Relaxed structures: Y2NiSi3

One point defect at a time was put into Y2NiSi3: Ni-on-Si antisite; Y vacancy (next to 12 Si); B interstitial. The perfect cell has 24 atoms. Its lattice was held, and the atoms relaxed.

Y2NiSi3 (P6/mmm), relaxed in r2SCAN:
{"group": "P6/mmm", "cell": {"a": 7.912, "c": 4.083}, "sites": [["Ni", "2d", "1/3", "2/3", 0.5], ["Si", "6m", 0.1716, 0.3432, 0.5], ["Y", "1a", 0, 0, 0], ["Y", "3f", 0, 0.5, 0]]}

Y2NiSi3 (P6/mmm), relaxed in PBEsol:
{"group": "P6/mmm", "cell": {"a": 7.886, "c": 4.001}, "sites": [["Ni", "2d", "1/3", "2/3", 0.5], ["Si", "6m", 0.1715, 0.3431, 0.5], ["Y", "1a", 0, 0, 0], ["Y", "3f", 0, 0.5, 0]]}

A neutral Ni-on-Si antisite in Y2NiSi3 (P6/mmm), 24-atom cell, relaxed in r2SCAN:
24
Lattice="7.9115 0 0 -3.9558 6.8516 0 0 0 8.1663" pbc="T T T"
Y 3.956 0.036 0.027
Y -1.936 3.423 0.049
Y 1.936 3.423 0.049
Y 3.956 6.842 0.009
Si 1.964 1.212 2.042
Si 5.947 1.212 2.042
Ni 0 2.231 2.042
Ni 3.956 2.255 2.042
Si 3.956 4.489 2.042
Ni 0 4.574 2.042
Si -1.905 5.691 2.042
Si 1.905 5.691 2.042
Y -1.936 3.423 4.034
Y 1.936 3.423 4.034
Y 3.956 0.036 4.056
Y 3.956 6.842 4.074
Si 2.034 1.181 6.125
Si 5.877 1.181 6.125
Si 0 2.35 6.125
Ni 3.956 2.286 6.125
Si 3.956 4.495 6.125
Ni 0 4.568 6.125
Si -1.92 5.677 6.125
Si 1.92 5.677 6.125

A neutral Ni-on-Si antisite in Y2NiSi3 (P6/mmm), 24-atom cell, relaxed in PBEsol:
24
Lattice="7.8855 0 0 -3.9428 6.829 0 0 0 8.0015" pbc="T T T"
Y 3.943 0.033 0.026
Y -1.929 3.412 0.047
Y 1.929 3.412 0.047
Y 3.943 6.815 0.003
Si 1.956 1.207 2
Si 5.929 1.207 2
Ni 0 2.231 2
Ni 3.943 2.25 2
Si 3.943 4.481 2
Ni 0 4.563 2
Si -1.907 5.679 2
Si 1.907 5.679 2
Y 3.943 0.033 3.975
Y -1.929 3.412 3.954
Y 1.929 3.412 3.954
Y 3.943 6.815 3.998
Si 2.026 1.174 6.001
Si 5.859 1.174 6.001
Si 0 2.337 6.001
Ni 3.943 2.278 6.001
Ni 0 4.55 6.001
Si 3.943 4.481 6.001
Si -1.915 5.658 6.001
Si 1.915 5.658 6.001

A neutral Y vacancy (next to 12 Si) in Y2NiSi3 (P6/mmm), 24-atom cell, relaxed in r2SCAN:
{"group": "P6/mmm", "cell": {"a": 7.912, "c": 8.166}, "sites": [["Ni", "4h", "1/3", "2/3", 0.2428], ["Si", "12o", 0.171, 0.3421, 0.2523], ["Y", "1b", 0, 0, 0.5], ["Y", "3f", 0, 0.5, 0], ["Y", "3g", 0, 0.5, 0.5]]}

A neutral Y vacancy (next to 12 Si) in Y2NiSi3 (P6/mmm), 24-atom cell, relaxed in PBEsol:
{"group": "P6/mmm", "cell": {"a": 7.886, "c": 8.001}, "sites": [["Ni", "4h", "1/3", "2/3", 0.244], ["Si", "12o", 0.1708, 0.3417, 0.2511], ["Y", "1b", 0, 0, 0.5], ["Y", "3f", 0, 0.5, 0], ["Y", "3g", 0, 0.5, 0.5]]}

A neutral B interstitial in Y2NiSi3 (P6/mmm), 24-atom cell, relaxed in r2SCAN:
{"group": "P-6m2", "cell": {"a": 7.912, "c": 8.166}, "sites": [["B", "1a", 0, 0, 0], ["Ni", "2g", 0, 0, 0.2243], ["Ni", "2i", "2/3", "1/3", 0.2579], ["Si", "6n", 0.1632, 0.3263, 0.2531], ["Si", "6n", 0.5048, 0.0097, 0.2534], ["Y", "1c", "1/3", "2/3", 0], ["Y", "1d", "1/3", "2/3", 0.5], ["Y", "3j", 0.3611, 0.1806, 0], ["Y", "3k", 0.3299, 0.1649, 0.5]]}

A neutral B interstitial in Y2NiSi3 (P6/mmm), 24-atom cell, relaxed in PBEsol:
{"group": "P-6m2", "cell": {"a": 7.886, "c": 8.001}, "sites": [["B", "1a", 0, 0, 0], ["Ni", "2g", 0, 0, 0.2301], ["Ni", "2i", "2/3", "1/3", 0.2618], ["Si", "6n", 0.1629, 0.3258, 0.2516], ["Si", "6n", 0.5048, 0.0095, 0.2539], ["Y", "1c", "1/3", "2/3", 0], ["Y", "1d", "1/3", "2/3", 0.5], ["Y", "3j", 0.3599, 0.18, 0], ["Y", "3k", 0.3283, 0.1642, 0.5]]}
